Relaxed structures from a DFT study of the Σ17 (410)[001] symmetric tilt grain boundary in fluorite CoSi2

They can include metastable forms and reference structures, such as a clean host or a free molecule. Learned potentials proposed many of the starting structures, and made any amorphous part.

One form of the boundary (76 Co and 152 Si atoms), relaxed in r2SCAN:
228
Lattice="10.6311 0 0 -2.6578 10.9583 0 0 0 24.921" pbc="T T T"
Si -0.03 5.21 0.127
Si 2.686 5.208 0.128
Si 5.331 5.197 0.138
Si 7.951 5.199 0.135
Co 1.334 9.427 0.367
Co 6.634 9.434 0.38
Si -0.017 2.629 0.762
Si 2.671 2.625 0.765
Si 5.326 2.635 0.769
Si 7.955 2.641 0.771
Co -1.355 6.83 1.09
Co 4.01 6.829 1.084
Si 2.67 0.071 1.372
Si 5.328 0.081 1.361
Si 7.962 0.085 1.373
Si 10.605 0.077 1.383
Co 1.327 4.244 1.696
Co 6.64 4.248 1.803
Si -0.022 8.48 1.992
Si 2.668 8.467 1.993
Si 5.328 8.469 2.023
Si 7.968 8.482 2.023
Co 3.992 1.652 2.399
Co 9.29 1.673 2.393
Si 5.276 5.84 2.725
Si 8.011 5.835 2.724
Si -0.002 5.853 2.657
Si 2.655 5.857 2.654
Co -1.338 10.126 3.002
Co 3.99 10.077 3
Si 0.003 3.281 3.302
Si 2.653 3.279 3.287
Si 5.28 3.303 3.395
Si 8.001 3.302 3.403
Co 1.323 7.506 3.577
Co 6.652 7.472 3.623
Si 0.007 0.749 3.985
Si 2.644 0.743 3.997
Si 5.278 0.66 3.976
Si 8.002 0.668 3.971
Co 3.858 4.866 4.425
Co 9.424 4.876 4.43
Si 0.011 9.142 4.512
Si 2.628 9.144 4.562
Si 5.344 9.109 4.612
Si 7.962 9.111 4.602
Co 6.623 2.253 4.972
Co 1.347 2.455 5.02
Si 2.686 6.648 5.122
Si -0.024 6.653 5.133
Si 5.305 6.533 5.194
Si 7.997 6.551 5.195
Co 6.678 10.651 5.744
Co 1.257 10.547 5.861
Si 5.275 3.905 6.003
Si 8.011 3.891 5.99
Co 3.934 8.286 6.23
Co -1.241 8.343 6.252
Si 2.785 1.44 6.39
Si -0.131 1.463 6.38
Si 5.262 1.339 6.455
Si 7.998 1.362 6.465
Si -0.158 4.43 6.482
Si 2.809 4.422 6.476
Co 6.663 5.536 6.749
Co 1.325 2.934 7.524
Si -0.03 6.887 7.518
Si 2.704 6.872 7.519
Si 5.316 9.663 7.533
Si 5.312 7.119 7.61
Si 7.999 7.139 7.609
Si 7.978 9.697 7.567
Si 2.65 9.554 7.732
Co 4.009 2.845 7.756
Co 9.28 2.836 7.764
Si 0.028 9.58 7.782
Co 4.147 5.314 8.369
Co 9.16 5.334 8.367
Si 0.103 1.302 8.822
Si 2.554 1.266 8.804
Si 5.451 1.301 8.819
Si 7.813 1.37 8.843
Co 1.34 7.942 8.929
Co 6.644 8.319 8.972
Si 5.403 3.794 9.427
Si 7.906 3.832 9.44
Si 0.046 3.881 9.365
Si 2.621 3.865 9.365
Co -1.354 10.522 9.466
Co 4.02 10.501 9.466
Si -0.044 6.375 9.997
Si 2.718 6.369 9.995
Si 5.344 6.476 10.027
Si 7.946 6.478 10.027
Co 3.977 2.155 10.257
Co 9.317 2.199 10.274
Si 0.004 8.945 10.544
Si 2.657 8.945 10.552
Si 5.273 8.989 10.672
Si 8.025 8.99 10.665
Co 1.338 4.806 10.938
Co 6.639 4.836 10.978
Si 5.334 0.521 11.248
Si 2.639 0.532 11.254
Si 7.973 0.549 11.26
Si 0.01 0.558 11.266
Co -1.309 7.365 11.608
Co 3.972 7.369 11.609
Si 0.008 3.169 11.929
Si 2.666 3.164 11.917
Si 5.293 3.177 11.93
Si 7.989 3.183 11.942
Co 1.326 9.909 12.165
Co 6.651 9.935 12.236
Si 8.003 5.748 12.588
Si 0.023 5.759 12.596
Si 2.643 5.761 12.599
Si 5.287 5.751 12.589
Co 1.339 1.525 12.841
Co 6.639 1.531 12.828
Si 0.018 8.317 13.231
Si 2.647 8.323 13.23
Si 5.303 8.333 13.225
Si 7.99 8.329 13.223
Co 3.963 4.129 13.545
Co 9.328 4.129 13.55
Si -2.632 10.881 13.843
Si 0.011 10.873 13.834
Si 2.645 10.877 13.822
Si 5.304 10.888 13.832
Co 6.647 6.714 14.157
Co 1.333 6.711 14.264
Si 0.006 2.476 14.484
Si 2.646 2.489 14.483
Si 5.305 2.491 14.454
Si 7.996 2.478 14.452
Co -1.316 9.285 14.853
Co 3.981 9.306 14.859
Si 5.318 5.102 15.114
Si 7.975 5.105 15.117
Si -0.038 5.123 15.185
Si 2.697 5.118 15.186
Co 9.311 0.833 15.463
Co 3.984 0.881 15.461
Si 5.321 7.68 15.748
Si 7.97 7.678 15.762
Si -0.028 7.657 15.863
Si 2.693 7.655 15.855
Co 6.65 3.452 16.037
Co 1.321 3.486 16.083
Si 7.966 10.21 16.445
Si -0.029 10.291 16.432
Si 2.696 10.298 16.436
Si 5.33 10.216 16.458
Co -1.45 6.082 16.89
Co 4.115 6.092 16.885
Si 5.345 1.814 17.023
Si 7.962 1.817 16.972
Si 0.011 1.847 17.062
Si 2.63 1.85 17.073
Co 1.35 8.705 17.433
Co 6.627 8.504 17.48
Si 5.287 4.31 17.583
Si 7.997 4.305 17.593
Si -0.024 4.408 17.655
Si 2.669 4.426 17.654
Co 1.295 0.307 18.205
Co 6.717 0.412 18.321
Si -0.038 7.067 18.45
Si 2.698 7.053 18.463
Co 9.214 2.615 18.712
Co 4.039 2.672 18.691
Si 8.105 9.495 18.841
Si 5.165 6.536 18.937
Si 8.132 6.529 18.943
Si 5.189 9.518 18.851
Si -0.025 9.596 18.926
Si 2.712 9.619 18.915
Co 1.31 5.423 19.209
Si -0.005 1.261 20.027
Si 2.657 1.296 19.994
Si 5.269 4.086 19.98
Si 8.004 4.071 19.978
Co 6.649 8.024 19.984
Si -0.026 3.819 20.069
Si 2.662 3.839 20.07
Si 5.324 1.404 20.192
Si 7.946 1.378 20.243
Co -1.307 8.122 20.225
Co 3.964 8.114 20.217
Co -1.187 5.625 20.827
Co 3.826 5.644 20.83
Si 0.16 9.588 21.304
Si 2.522 9.657 21.28
Si 5.419 9.692 21.264
Si 7.87 9.656 21.282
Co 1.329 2.639 21.433
Co 6.633 3.017 21.389
Si 5.352 7.093 21.826
Si 7.927 7.077 21.825
Co 9.327 0.436 21.926
Co 3.953 0.458 21.927
Si 0.067 7.126 21.901
Si 2.57 7.164 21.888
Si 0.027 4.48 22.488
Si 2.629 4.482 22.487
Si 5.255 4.589 22.456
Si 8.018 4.583 22.457
Co -1.344 8.759 22.735
Co 3.996 8.803 22.718
Si 5.316 2.013 23.013
Si 7.97 2.013 23.004
Si -0.051 1.968 23.126
Si 2.7 1.969 23.133
Co 1.335 6.122 23.438
Co 6.635 6.152 23.399
Si 0 10.41 23.72
Si 2.64 10.437 23.708
Si 5.334 10.426 23.714
Si 7.964 10.4 23.726
Co 4.001 3.589 24.07
Co 9.282 3.593 24.069
Si -0.016 7.775 24.402
Si 2.68 7.781 24.39
Si 5.308 7.794 24.377
Si 7.966 7.789 24.39
Co 6.648 1.05 24.626
Co 1.322 1.023 24.696

One form of the boundary (38 Co and 76 Si atoms), relaxed in r2SCAN:
114
Lattice="5.3155 0 0 2.6578 10.9583 0 0 0 24.8845" pbc="T T T"
Si 2.672 0.494 0.126
Si 5.301 0.494 0.126
Co 3.987 4.774 0.398
Si 2.649 8.922 0.823
Si 5.324 8.922 0.823
Co 1.329 2.138 1.1
Si 2.652 6.366 1.378
Si 5.321 6.366 1.378
Co 6.644 10.488 1.93
Si 2.721 3.816 1.958
Si 5.252 3.816 1.958
Co 3.987 8.005 2.474
Si 2.755 1.238 2.556
Si 5.219 1.238 2.556
Co 1.329 5.265 3.012
Co 1.329 2.8 3.581
Si 2.67 9.58 3.718
Si 5.303 9.58 3.718
Co 3.987 2.891 3.834
Si 2.636 6.905 3.857
Si 5.338 6.905 3.857
Si 2.576 4.424 4.912
Si 5.398 4.424 4.912
Si 2.544 1.441 4.992
Si 5.429 1.441 4.992
Co 6.644 8.278 5.143
Co 3.987 10.625 5.575
Si 2.623 6.657 6.242
Si 5.35 6.657 6.242
Co 3.987 2.429 6.354
Si 2.663 9.179 6.792
Si 5.31 9.179 6.792
Co 1.329 4.89 6.878
Si 2.656 0.769 7.393
Si 5.317 0.769 7.393
Co 3.987 7.514 7.76
Si 2.64 3.329 8.022
Si 5.334 3.329 8.022
Co 6.644 10.163 8.367
Si 2.634 5.873 8.676
Si 5.339 5.873 8.676
Co 1.329 1.709 8.992
Si 2.656 8.525 9.347
Si 5.318 8.525 9.347
Co 3.987 4.286 9.611
Si 2.657 0.129 10.001
Si 5.316 0.129 10.001
Co 6.644 6.869 10.265
Si 2.659 2.678 10.613
Si 5.314 2.678 10.613
Co 3.987 9.477 10.985
Si 2.65 5.239 11.233
Si 5.324 5.239 11.233
Co 3.987 1.088 11.641
Si 2.649 7.83 11.881
Si 5.324 7.83 11.881
Co 1.329 3.627 12.236
Si 2.672 10.464 12.568
Si 5.301 10.464 12.568
Co 3.987 6.184 12.84
Si 2.649 2.036 13.265
Si 5.324 2.036 13.265
Co 6.644 8.82 13.542
Si 2.652 4.593 13.82
Si 5.321 4.593 13.82
Co 1.329 0.47 14.372
Si 2.721 7.142 14.4
Si 5.252 7.142 14.4
Co 3.987 2.953 14.916
Si 2.755 9.72 14.999
Si 5.219 9.72 14.999
Co 6.644 5.693 15.454
Co 6.644 8.158 16.024
Si 2.67 1.378 16.161
Si 5.303 1.378 16.161
Si 2.636 4.053 16.299
Si 5.338 4.053 16.299
Co 3.987 8.067 16.276
Si 2.576 6.535 17.354
Si 5.398 6.535 17.354
Si 2.544 9.518 17.434
Si 5.429 9.518 17.434
Co 1.329 2.68 17.586
Co 3.987 0.333 18.017
Si 2.623 4.302 18.685
Si 5.35 4.302 18.685
Co 3.987 8.529 18.796
Si 2.663 1.779 19.234
Si 5.31 1.779 19.234
Co 6.644 6.068 19.32
Si 2.656 10.189 19.835
Si 5.317 10.189 19.835
Co 3.987 3.444 20.203
Si 2.64 7.629 20.464
Si 5.334 7.629 20.464
Co 1.329 0.795 20.809
Si 2.634 5.085 21.119
Si 5.339 5.085 21.119
Co 6.644 9.249 21.434
Si 2.656 2.433 21.79
Si 5.318 2.433 21.79
Co 3.987 6.672 22.053
Si 2.657 10.829 22.444
Si 5.316 10.829 22.444
Co 1.329 4.089 22.708
Si 2.659 8.281 23.056
Si 5.314 8.281 23.056
Co 3.987 1.481 23.427
Si 2.65 5.719 23.676
Si 5.324 5.719 23.676
Co 3.987 9.87 24.084
Si 2.649 3.128 24.323
Si 5.324 3.128 24.323
Co 6.644 7.331 24.679

One form of the boundary (76 Co and 152 Si atoms), relaxed in r2SCAN:
228
Lattice="10.6311 0 0 -2.6578 10.9583 0 0 0 24.7762" pbc="T T T"
Co 1.351 6.976 0.25
Co 6.623 6.966 0.246
Si 2.658 0.199 0.523
Si 5.303 0.195 0.529
Si 0.008 0.187 0.555
Si 7.979 0.182 0.559
Co 3.987 4.381 0.812
Co 9.304 4.376 0.941
Si 0.007 8.604 1.208
Si 2.643 8.621 1.206
Si 5.324 8.604 1.205
Si 7.975 8.586 1.208
Co 1.33 1.767 1.566
Co 6.643 1.757 1.575
Si 2.691 5.995 1.799
Si 5.282 5.998 1.799
Si 0.057 5.955 1.853
Si 7.923 5.96 1.851
Co 6.67 10.224 2.211
Co 1.306 10.267 2.205
Si 2.677 3.386 2.389
Si 5.299 3.395 2.388
Si 0.026 3.414 2.523
Si 7.95 3.421 2.52
Co -1.321 7.582 2.795
Co 3.982 7.679 2.863
Si 0.017 0.816 3.181
Si 7.991 0.841 3.158
Si 2.659 0.865 3.189
Si 5.286 0.886 3.179
Co 1.492 4.937 3.525
Co 6.488 4.942 3.523
Si 2.603 9.315 3.748
Si -0.009 9.214 3.806
Si 8.003 9.218 3.823
Si 5.349 9.32 3.769
Co 9.3 2.522 4.191
Co 3.987 2.736 4.172
Si 2.565 6.697 4.248
Si 5.411 6.701 4.244
Si -0.001 6.582 4.318
Si 7.982 6.585 4.317
Co -1.284 10.689 5.035
Co 3.924 10.669 5.102
Si 0.27 4.008 5.215
Si 7.706 4.012 5.21
Co 3.991 8.172 5.419
Co 1.387 8.3 5.411
Co 6.591 8.3 5.412
Si 7.82 1.564 5.549
Si 2.47 1.696 5.487
Si 5.512 1.71 5.479
Si 0.153 1.566 5.56
Si 2.606 4.469 5.632
Si 5.365 4.473 5.625
Co 9.305 5.45 5.883
Co 3.987 2.899 6.681
Co 9.304 2.944 6.748
Si 2.534 6.804 6.687
Si 5.436 6.8 6.684
Si 7.95 7.049 6.734
Si 0.023 7.056 6.734
Si -0.016 9.605 6.804
Si 8.005 9.594 6.79
Si 2.634 9.562 6.944
Si 5.34 9.527 6.959
Co 1.139 5.185 7.394
Co 6.832 5.177 7.389
Si 2.741 1.227 7.848
Si 5.249 1.206 7.828
Si -0.089 1.226 7.882
Si 8.052 1.206 7.862
Co 3.984 7.861 7.995
Co -1.329 8.123 8.117
Si 2.636 3.732 8.414
Si 5.336 3.728 8.414
Si -0.043 3.699 8.543
Si 8.019 3.694 8.54
Co 1.323 10.492 8.594
Co 6.652 10.473 8.592
Si 5.361 6.247 9.095
Si -0.039 6.318 9.134
Si 2.611 6.25 9.096
Si 8.009 6.315 9.132
Co 1.335 2.043 9.365
Co 6.641 2.036 9.355
Si 5.324 8.848 9.643
Si 2.648 8.855 9.639
Si 0.054 8.9 9.737
Si 7.919 8.892 9.745
Co 3.987 4.672 9.998
Co 9.3 4.691 10.114
Si -0.006 0.443 10.373
Si 5.292 0.44 10.354
Si 7.989 0.432 10.353
Si 2.675 0.451 10.374
Co 6.64 7.246 10.69
Co 1.331 7.254 10.688
Si 0.009 3.042 11.042
Si 2.664 3.041 10.995
Si 5.314 3.037 10.986
Si 7.96 3.038 11.037
Co -1.326 9.814 11.332
Co 3.985 9.799 11.269
Si 2.644 5.611 11.627
Si 5.33 5.605 11.63
Si 0.016 5.639 11.703
Si 7.953 5.634 11.705
Co 3.991 1.423 11.966
Co 9.299 1.413 11.951
Si 0.002 8.206 12.331
Si 2.648 8.221 12.287
Si 5.323 8.22 12.285
Si 7.972 8.204 12.328
Co 1.35 3.992 12.634
Co 6.622 3.982 12.638
Si -0.005 10.777 12.948
Si 2.671 10.764 12.917
Si 5.316 10.759 12.912
Si 7.966 10.771 12.943
Co 3.986 6.577 13.2
Co -1.331 6.583 13.329
Si 5.33 2.337 13.594
Si -0.002 2.372 13.597
Si 2.649 2.355 13.593
Si 7.967 2.354 13.596
Co 1.33 9.201 13.963
Co 6.644 9.191 13.954
Si 0.051 4.999 14.239
Si 2.691 4.961 14.187
Si 5.282 4.963 14.187
Si 7.916 5.003 14.242
Co 1.304 0.734 14.599
Co 6.668 0.691 14.594
Si 2.674 7.564 14.777
Si 5.296 7.572 14.777
Si 0.024 7.537 14.908
Si 7.948 7.545 14.911
Co 9.294 3.376 15.183
Co 3.992 3.279 15.251
Si -0.018 10.118 15.546
Si 2.688 10.072 15.567
Si 5.314 10.093 15.577
Si 7.956 10.143 15.569
Co 1.485 6.016 15.911
Co 6.482 6.021 15.913
Si 5.371 1.644 16.137
Si 2.624 1.638 16.157
Si -0.03 1.74 16.212
Si 7.982 1.745 16.194
Si 2.563 4.258 16.632
Si 5.409 4.262 16.636
Co 3.986 8.222 16.56
Co -1.327 8.437 16.579
Si -0.009 4.374 16.705
Si 7.975 4.376 16.706
Co 9.257 0.269 17.423
Co 4.05 0.289 17.49
Si 0.267 6.946 17.598
Si 7.703 6.95 17.603
Co 1.382 2.658 17.8
Co 6.587 2.658 17.799
Co 3.983 2.786 17.807
Si 2.462 9.248 17.867
Si 5.503 9.263 17.875
Si 0.154 9.394 17.937
Si 7.821 9.393 17.948
Si 2.608 6.485 18.013
Si 5.367 6.489 18.021
Co -1.331 5.508 18.272
Si 0.023 3.909 19.122
Si 7.95 3.902 19.122
Si 2.537 4.159 19.073
Si 5.439 4.154 19.075
Co -1.331 8.014 19.136
Co 3.986 8.059 19.069
Si -0.031 1.365 19.178
Si 7.989 1.353 19.192
Si 2.633 1.431 19.347
Si 5.34 1.396 19.332
Co 1.141 5.781 19.777
Co 6.834 5.774 19.782
Si 5.232 9.731 20.236
Si -0.078 9.752 20.25
Si 2.724 9.752 20.216
Si 8.063 9.733 20.27
Co 3.989 3.098 20.384
Co 9.303 2.835 20.505
Si 2.637 7.231 20.802
Si 5.338 7.226 20.802
Si -0.046 7.264 20.928
Si 8.017 7.259 20.931
Co 1.321 0.486 20.98
Co 6.651 0.466 20.982
Si -0.035 4.643 21.521
Si 8.012 4.64 21.522
Si 2.613 4.711 21.483
Si 5.363 4.708 21.484
Co 1.332 8.922 21.744
Co 6.639 8.915 21.753
Si 2.649 2.11 22.031
Si 5.325 2.103 22.027
Si 0.054 2.066 22.133
Si 7.919 2.058 22.125
Co 3.986 6.287 22.387
Co -1.327 6.267 22.502
Si -0.016 10.527 22.741
Si 2.681 10.518 22.742
Si 5.299 10.508 22.762
Si 7.979 10.515 22.761
Co 1.333 3.712 23.078
Co 6.643 3.704 23.077
Si 0.014 7.92 23.425
Si 2.659 7.921 23.374
Si 5.31 7.918 23.383
Si 7.965 7.917 23.43
Co 9.299 1.144 23.72
Co 3.989 1.159 23.657
Si 5.329 5.347 24.015
Si 2.643 5.354 24.018
Si 0.021 5.324 24.093
Si 7.957 5.319 24.091
Co -1.325 9.545 24.339
Co 3.982 9.535 24.354
Si 2.651 2.739 24.673
Si 5.325 2.737 24.676
Si 0.002 2.754 24.716
Si 7.971 2.753 24.719

One form of the boundary (38 Co and 76 Si atoms), relaxed in r2SCAN:
114
Lattice="5.3155 0 0 2.6578 10.9583 0 0 0 24.6823" pbc="T T T"
Si 1.365 1.407 0.22
Si 3.951 1.407 0.22
Co 2.658 8.355 0.212
Co 2.658 2.909 1.427
Si 4.181 7.189 1.414
Si 6.45 7.189 1.414
Si 4.044 9.861 1.411
Si 6.587 9.861 1.411
Co 5.316 5.186 1.643
Si 1.408 1.336 2.575
Si 3.908 1.336 2.575
Co 2.658 8.131 2.744
Si 1.309 3.842 3.043
Si 4.006 3.842 3.043
Co 2.658 10.573 3.314
Co 5.316 10.538 3.358
Si 3.964 6.372 3.705
Si 6.667 6.372 3.705
Co 5.316 2.166 4.073
Si 4.043 8.898 4.41
Si 6.588 8.898 4.41
Co 2.658 4.79 4.638
Si 1.381 0.608 5.1
Si 3.935 0.608 5.1
Co 5.316 7.256 5.302
Si 1.34 3.178 5.675
Si 3.975 3.178 5.675
Co 2.658 9.936 5.906
Si 3.975 5.708 6.328
Si 6.656 5.708 6.328
Co 2.658 1.568 6.684
Si 3.984 8.286 6.932
Si 6.647 8.286 6.932
Co 5.316 4.118 7.296
Si 3.986 10.867 7.589
Si 6.645 10.867 7.589
Co 2.658 6.689 7.933
Si 1.333 2.517 8.284
Si 3.982 2.517 8.284
Co 5.316 9.245 8.546
Si 1.321 5.094 8.898
Si 3.995 5.094 8.898
Co 5.316 0.864 9.198
Si 4.012 7.618 9.55
Si 6.619 7.618 9.55
Co 2.658 3.506 9.932
Si 3.999 10.231 10.137
Si 6.632 10.231 10.137
Co 5.316 6.003 10.623
Si 1.317 1.821 10.799
Si 3.998 1.821 10.799
Co 2.658 8.578 11.123
Si 1.264 4.362 11.447
Si 4.051 4.362 11.447
Co 2.658 0.313 11.861
Si 3.95 6.957 12.259
Si 6.681 6.957 12.259
Co 5.316 2.603 12.553
Si 4.022 9.551 12.561
Si 6.609 9.551 12.561
Si 1.386 1.097 13.752
Si 3.929 1.097 13.752
Si 1.524 3.769 13.755
Si 3.792 3.769 13.755
Co 5.316 8.049 13.768
Co 2.658 5.773 13.984
Si 4.065 9.622 14.917
Si 6.566 9.622 14.917
Co 5.316 2.827 15.086
Si 3.967 7.117 15.384
Si 6.664 7.117 15.384
Co 2.658 0.42 15.699
Co 5.316 0.386 15.655
Si 1.307 4.586 16.046
Si 4.009 4.586 16.046
Co 2.658 8.792 16.415
Si 1.386 2.061 16.751
Si 3.93 2.061 16.751
Co 5.316 6.168 16.979
Si 4.039 10.35 17.442
Si 6.593 10.35 17.442
Co 2.658 3.702 17.643
Si 3.998 7.78 18.016
Si 6.633 7.78 18.016
Co 5.316 1.022 18.247
Si 1.317 5.25 18.669
Si 3.998 5.25 18.669
Co 5.316 9.39 19.025
Si 1.326 2.672 19.273
Si 3.989 2.672 19.273
Co 2.658 6.841 19.638
Si 1.328 0.091 19.931
Si 3.987 0.091 19.931
Co 5.316 4.269 20.274
Si 3.991 8.442 20.625
Si 6.64 8.442 20.625
Co 2.658 1.713 20.887
Si 3.979 5.864 21.239
Si 6.652 5.864 21.239
Co 2.658 10.095 21.539
Si 1.355 3.34 21.891
Si 3.961 3.34 21.891
Co 5.316 7.452 22.273
Si 1.341 0.727 22.478
Si 3.974 0.727 22.478
Co 2.658 4.955 22.964
Si 3.975 9.138 23.141
Si 6.656 9.138 23.141
Co 5.316 2.38 23.464
Si 3.922 6.596 23.788
Si 6.709 6.596 23.788
Co 5.316 10.645 24.202
Si 1.292 4.001 24.6
Si 4.024 4.001 24.6

One form of the boundary (38 Co and 76 Si atoms), relaxed in r2SCAN:
114
Lattice="5.3155 0 0 2.6578 10.9583 0 0 0 24.9523" pbc="T T T"
Si 2.664 0.031 0.117
Si 5.309 0.031 0.117
Co 1.329 4.226 0.447
Si 2.66 8.435 0.726
Si 5.313 8.435 0.726
Co 3.987 1.626 1.138
Si 2.661 5.849 1.379
Si 5.312 5.849 1.379
Co 3.987 10.042 1.745
Si 2.645 3.264 2.057
Si 5.328 3.264 2.057
Co 6.644 7.469 2.334
Si 2.666 0.645 2.718
Si 5.307 0.645 2.718
Co 3.987 4.901 3.022
Si 2.626 9.078 3.319
Si 5.348 9.078 3.319
Co 1.329 2.277 3.731
Si 2.646 6.524 3.933
Si 5.327 6.524 3.933
Co 6.644 10.601 4.484
Si 2.721 3.934 4.599
Si 5.252 3.934 4.599
Co 3.987 8.245 4.939
Si 2.806 1.432 5.159
Si 5.167 1.432 5.159
Co 1.329 5.424 5.577
Co 1.329 2.927 6.265
Si 2.659 9.662 6.277
Si 5.314 9.662 6.277
Si 2.655 7.115 6.357
Si 5.319 7.115 6.357
Co 3.987 5.488 7.201
Si 2.578 1.338 7.514
Si 5.395 1.338 7.514
Co 6.644 8.333 7.714
Si 2.632 3.867 8.033
Si 5.341 3.867 8.033
Co 3.987 10.543 8.173
Si 2.642 6.489 8.778
Si 5.331 6.489 8.778
Co 3.987 2.177 8.996
Si 2.704 9.018 9.406
Si 5.269 9.018 9.406
Co 1.329 4.831 9.662
Si 2.637 0.578 9.989
Si 5.336 0.578 9.989
Co 3.987 7.403 10.383
Si 2.657 3.198 10.624
Si 5.316 3.198 10.624
Co 6.644 9.971 10.976
Si 2.661 5.772 11.311
Si 5.313 5.772 11.311
Co 1.329 1.563 11.567
Si 2.654 8.363 11.986
Si 5.32 8.363 11.986
Co 3.987 4.145 12.246
Si 2.664 10.927 12.594
Si 5.309 10.927 12.594
Co 6.644 6.733 12.923
Si 2.66 2.523 13.202
Si 5.313 2.523 13.202
Co 3.987 9.332 13.614
Si 2.661 5.11 13.856
Si 5.312 5.11 13.856
Co 3.987 0.916 14.221
Si 2.645 7.694 14.533
Si 5.328 7.694 14.533
Co 1.329 3.489 14.81
Si 2.666 10.313 15.195
Si 5.307 10.313 15.195
Co 3.987 6.057 15.499
Si 2.626 1.881 15.796
Si 5.348 1.881 15.796
Co 6.644 8.681 16.207
Si 2.646 4.435 16.409
Si 5.327 4.435 16.409
Co 1.329 0.357 16.96
Si 2.721 7.024 17.075
Si 5.252 7.024 17.075
Co 3.987 2.714 17.415
Si 2.806 9.526 17.635
Si 5.167 9.526 17.635
Co 6.644 5.534 18.054
Co 6.644 8.031 18.741
Si 2.659 1.296 18.753
Si 5.314 1.296 18.753
Si 2.655 3.844 18.833
Si 5.319 3.844 18.833
Co 3.987 5.47 19.678
Si 2.578 9.62 19.99
Si 5.395 9.62 19.99
Co 1.329 2.625 20.19
Si 2.632 7.092 20.509
Si 5.341 7.092 20.509
Co 3.987 0.415 20.649
Si 2.642 4.47 21.254
Si 5.331 4.47 21.254
Co 3.987 8.781 21.473
Si 2.704 1.941 21.883
Si 5.269 1.941 21.883
Co 6.644 6.127 22.138
Si 2.637 10.38 22.465
Si 5.336 10.38 22.465
Co 3.987 3.556 22.859
Si 2.657 7.76 23.1
Si 5.316 7.76 23.1
Co 1.329 0.987 23.452
Si 2.661 5.187 23.787
Si 5.313 5.187 23.787
Co 6.644 9.395 24.043
Si 2.654 2.595 24.463
Si 5.32 2.595 24.463
Co 3.987 6.814 24.722
